Relaxed surfaces of GdPt3P (P4/nmm)

Miller indices refer to the conventional cell with roughly a = 5.7 Å, c = 5.5 Å. A slab's termination, or an adsorbate's site, needn't be the most stable one. Unless it was free, the lattice is the bulk crystal's, which may come from another functional.

A (001) slab with N added as an adsorbate (Gd4NP4Pt12), relaxed in RPBE with the first 15 atoms held:
21
Lattice="5.7596 0 0 0 5.7596 0 0 0 25.8075" pbc="T T F"
P 4.32 4.32 6.596
Pt 2.881 2.881 7.857
Pt 5.758 2.881 7.857
Pt 2.881 5.758 7.857
Pt 5.758 5.758 7.857
P 1.44 1.44 9.03
Pt 4.32 4.32 9.737
Gd 4.32 1.44 10.522
Gd 1.44 4.32 10.522
Pt 1.44 1.44 11.307
P 4.32 4.32 12
Pt 0 0 13.292
Pt 2.88 0 13.292
Pt 0 2.88 13.292
Pt 2.88 2.88 13.292
P 1.4 1.48 14.591
Pt 4.39 4.25 15.3
Gd 4.233 1.369 15.947
Gd 1.511 4.406 15.948
N 3.389 5.251 16.739
Pt 1.296 1.584 16.872
